Relaxed structures from a DFT study of CH3C(C)CHC(C)CH2 adsorbed on Ru(10-15)

They can include metastable forms and reference structures, such as a clean host or a free molecule. Learned potentials proposed many of the starting structures, and made any amorphous part.

A slab (C7H6Ru80), relaxed in rev-vdW-DF2 with the first 40 atoms held:
93
Lattice="12.5651 0 0 -1.1695 10.7792 0 0 0 22.5" pbc="T T F"
Ru 6.883 0.747 6
Ru 6.591 3.442 6
Ru 6.299 6.136 6
Ru 6.006 8.831 6
Ru 0.308 0.034 6.134
Ru 0.016 2.728 6.134
Ru -0.276 5.423 6.134
Ru -0.569 8.118 6.134
Ru 4.544 1.856 6.804
Ru 4.252 4.551 6.804
Ru 3.96 7.246 6.804
Ru 3.667 9.941 6.804
Ru 10.535 1.143 6.937
Ru 10.242 3.838 6.937
Ru 9.95 6.533 6.937
Ru 9.657 9.227 6.937
Ru 2.498 0.271 7.607
Ru 2.205 2.966 7.607
Ru 1.913 5.661 7.607
Ru 1.621 8.355 7.607
Ru 8.196 2.252 7.741
Ru 7.903 4.947 7.741
Ru 7.611 7.642 7.741
Ru 7.318 10.337 7.741
Ru 0.159 1.381 8.411
Ru -0.134 4.075 8.411
Ru -0.426 6.77 8.411
Ru -0.718 9.465 8.411
Ru 6.149 0.667 8.544
Ru 5.857 3.362 8.544
Ru 5.564 6.057 8.544
Ru 5.272 8.752 8.544
Ru 10.385 2.49 9.214
Ru 10.092 5.185 9.214
Ru 9.8 7.88 9.214
Ru 9.508 10.574 9.214
Ru 3.81 1.777 9.348
Ru 3.518 4.471 9.348
Ru 3.225 7.166 9.348
Ru 2.933 9.861 9.348
Ru 8.323 0.902 9.999
Ru 8.028 3.6 9.999
Ru 7.756 6.297 10.01
Ru 7.462 8.985 10.011
Ru 1.769 0.192 10.119
Ru 1.471 2.889 10.118
Ru 1.177 5.577 10.119
Ru 0.891 8.276 10.121
Ru 6.018 2.019 10.815
Ru 5.71 4.71 10.804
Ru 5.4 7.403 10.802
Ru 5.125 10.102 10.805
Ru 11.99 1.298 10.945
Ru 11.706 3.992 10.939
Ru 11.386 6.679 10.958
Ru 11.086 9.393 10.952
Ru 3.936 0.422 11.639
Ru 3.637 3.121 11.643
Ru 3.344 5.822 11.64
Ru 3.056 8.511 11.638
Ru 9.642 2.405 11.746
Ru 9.352 5.161 11.737
Ru 9.04 7.799 11.734
Ru 8.767 10.453 11.735
Ru 1.589 1.535 12.343
Ru 0.991 6.931 12.343
Ru 0.698 9.617 12.337
Ru 1.291 4.218 12.354
Ru 6.944 6.245 12.481
Ru 6.656 8.869 12.483
Ru 7.539 0.792 12.601
Ru 7.233 3.537 12.606
Ru 11.956 2.647 13.146
Ru 11.643 5.37 13.145
Ru 11.319 8.062 13.097
Ru 11.03 10.733 13.124
C 9.504 0.995 13.221
Ru 5.307 1.938 13.237
C 9.167 3.771 13.195
Ru 5.012 4.637 13.236
Ru 4.716 7.329 13.239
Ru 4.433 10.021 13.24
C 10.082 3.783 14.329
C 10.271 1.204 14.427
C 10.632 2.541 14.859
C 10.461 5.069 14.903
H 9.668 5.824 14.933
H 9.159 9.882 15.004
C 10.381 0.101 15.464
H 11.143 2.616 15.825
H 11.087 5.033 15.803
H 11.306 0.188 16.056
H 9.53 0.182 16.166

A slab (C7H6Ru80), relaxed in rev-vdW-DF2 with the first 40 atoms held:
93
Lattice="12.5651 0 0 -1.1695 10.7792 0 0 0 22.5" pbc="T T F"
Ru 6.883 0.747 6
Ru 6.591 3.442 6
Ru 6.299 6.136 6
Ru 6.006 8.831 6
Ru 0.308 0.034 6.134
Ru 0.016 2.728 6.134
Ru -0.276 5.423 6.134
Ru -0.569 8.118 6.134
Ru 4.544 1.856 6.804
Ru 4.252 4.551 6.804
Ru 3.96 7.246 6.804
Ru 3.667 9.941 6.804
Ru 10.535 1.143 6.937
Ru 10.242 3.838 6.937
Ru 9.95 6.533 6.937
Ru 9.657 9.227 6.937
Ru 2.498 0.271 7.607
Ru 2.205 2.966 7.607
Ru 1.913 5.661 7.607
Ru 1.621 8.355 7.607
Ru 8.196 2.252 7.741
Ru 7.903 4.947 7.741
Ru 7.611 7.642 7.741
Ru 7.318 10.337 7.741
Ru 0.159 1.381 8.411
Ru -0.134 4.075 8.411
Ru -0.426 6.77 8.411
Ru -0.718 9.465 8.411
Ru 6.149 0.667 8.544
Ru 5.857 3.362 8.544
Ru 5.564 6.057 8.544
Ru 5.272 8.752 8.544
Ru 10.385 2.49 9.214
Ru 10.092 5.185 9.214
Ru 9.8 7.88 9.214
Ru 9.508 10.574 9.214
Ru 3.81 1.777 9.348
Ru 3.518 4.471 9.348
Ru 3.225 7.166 9.348
Ru 2.933 9.861 9.348
Ru 8.34 0.903 10.01
Ru 8.028 3.596 9.999
Ru 7.739 6.295 10.002
Ru 7.461 8.993 10.009
Ru 1.766 0.191 10.123
Ru 1.475 2.888 10.121
Ru 1.179 5.58 10.12
Ru 0.888 8.275 10.117
Ru 6.003 2.016 10.806
Ru 5.728 4.711 10.813
Ru 5.417 7.401 10.804
Ru 5.107 10.097 10.803
Ru 11.706 3.998 10.938
Ru 11.415 6.696 10.944
Ru 11.967 1.31 10.961
Ru 11.093 9.371 10.957
Ru 3.932 0.424 11.638
Ru 3.644 3.114 11.639
Ru 3.344 5.819 11.641
Ru 3.054 8.516 11.639
Ru 9.655 2.354 11.739
Ru 9.35 5.101 11.743
Ru 9.048 7.846 11.731
Ru 8.747 10.49 11.728
Ru 1.575 1.53 12.347
Ru 1.004 6.924 12.345
Ru 0.698 9.617 12.341
Ru 1.294 4.234 12.351
Ru 7.536 0.781 12.481
Ru 6.649 8.935 12.481
Ru 7.24 3.49 12.61
Ru 6.95 6.234 12.606
Ru 11.94 2.643 13.146
Ru 11.666 5.358 13.138
Ru 11.296 8.049 13.148
Ru 11.037 10.734 13.099
Ru 5.309 1.935 13.239
C 9.18 3.674 13.2
Ru 5.013 4.637 13.234
C 8.907 6.46 13.206
Ru 4.723 7.332 13.237
Ru 4.424 10.022 13.241
C 10.077 3.861 14.332
C 9.789 6.434 14.362
C 10.369 5.193 14.849
H 10.461 8.571 14.849
H 10.102 1.779 14.94
C 10.718 2.684 14.907
C 9.88 7.651 15.252
H 8.881 8.093 15.391
H 11.324 2.852 15.806
H 10.892 5.236 15.81
H 10.349 7.423 16.218

A slab (C7H6Ru80), relaxed in rev-vdW-DF2 with the first 40 atoms held:
93
Lattice="12.5651 0 0 -1.1695 10.7792 0 0 0 22.5" pbc="T T F"
Ru 6.883 0.747 6
Ru 6.591 3.442 6
Ru 6.299 6.136 6
Ru 6.006 8.831 6
Ru 0.308 0.034 6.134
Ru 0.016 2.728 6.134
Ru -0.276 5.423 6.134
Ru -0.569 8.118 6.134
Ru 4.544 1.856 6.804
Ru 4.252 4.551 6.804
Ru 3.96 7.246 6.804
Ru 3.667 9.941 6.804
Ru 10.535 1.143 6.937
Ru 10.242 3.838 6.937
Ru 9.95 6.533 6.937
Ru 9.657 9.227 6.937
Ru 2.498 0.271 7.607
Ru 2.205 2.966 7.607
Ru 1.913 5.661 7.607
Ru 1.621 8.355 7.607
Ru 8.196 2.252 7.741
Ru 7.903 4.947 7.741
Ru 7.611 7.642 7.741
Ru 7.318 10.337 7.741
Ru 0.159 1.381 8.411
Ru -0.134 4.075 8.411
Ru -0.426 6.77 8.411
Ru -0.718 9.465 8.411
Ru 6.149 0.667 8.544
Ru 5.857 3.362 8.544
Ru 5.564 6.057 8.544
Ru 5.272 8.752 8.544
Ru 10.385 2.49 9.214
Ru 10.092 5.185 9.214
Ru 9.8 7.88 9.214
Ru 9.508 10.574 9.214
Ru 3.81 1.777 9.348
Ru 3.518 4.471 9.348
Ru 3.225 7.166 9.348
Ru 2.933 9.861 9.348
Ru 8.345 0.903 10.013
Ru 8.061 3.599 10.004
Ru 7.769 6.293 10.003
Ru 7.47 8.986 10.008
Ru 1.748 0.193 10.106
Ru 1.485 2.887 10.123
Ru 1.187 5.588 10.124
Ru 0.874 8.272 10.108
Ru 5.984 2.014 10.788
Ru 5.706 4.704 10.794
Ru 5.403 7.402 10.81
Ru 5.098 10.099 10.802
Ru 11.962 1.295 10.925
Ru 11.671 3.994 10.935
Ru 11.381 6.69 10.927
Ru 11.077 9.384 10.922
Ru 3.969 0.445 11.639
Ru 3.352 5.805 11.642
Ru 3.098 8.508 11.622
Ru 9.627 2.417 11.736
Ru 3.65 3.12 11.659
Ru 9.35 5.099 11.737
Ru 9.036 7.78 11.758
Ru 8.73 10.488 11.756
Ru 1.282 4.233 12.33
Ru 1.535 1.593 12.406
Ru 0.992 6.903 12.422
Ru 7.541 0.817 12.474
Ru 7.26 3.501 12.472
Ru 6.972 6.21 12.465
Ru 6.684 8.902 12.475
Ru 0.668 9.608 12.451
Ru 11.89 2.655 13.076
Ru 11.614 5.359 13.076
Ru 11.205 8.033 13.083
Ru 10.9 10.727 13.08
Ru 5.059 4.632 13.226
Ru 5.379 1.992 13.327
Ru 4.798 7.277 13.281
Ru 4.558 9.992 13.34
C 2.774 0.34 13.355
C 1.976 8.394 13.382
C 3.712 0.415 14.453
C 2.845 8.645 14.515
H 3.726 6.616 14.919
C 4.054 1.709 15.008
H 3.259 2.459 14.986
C 3.12 9.976 14.986
C 3.203 7.491 15.422
H 2.275 7.006 15.775
H 4.65 1.698 15.93
H 3.64 10.065 15.947
H 3.813 7.808 16.277
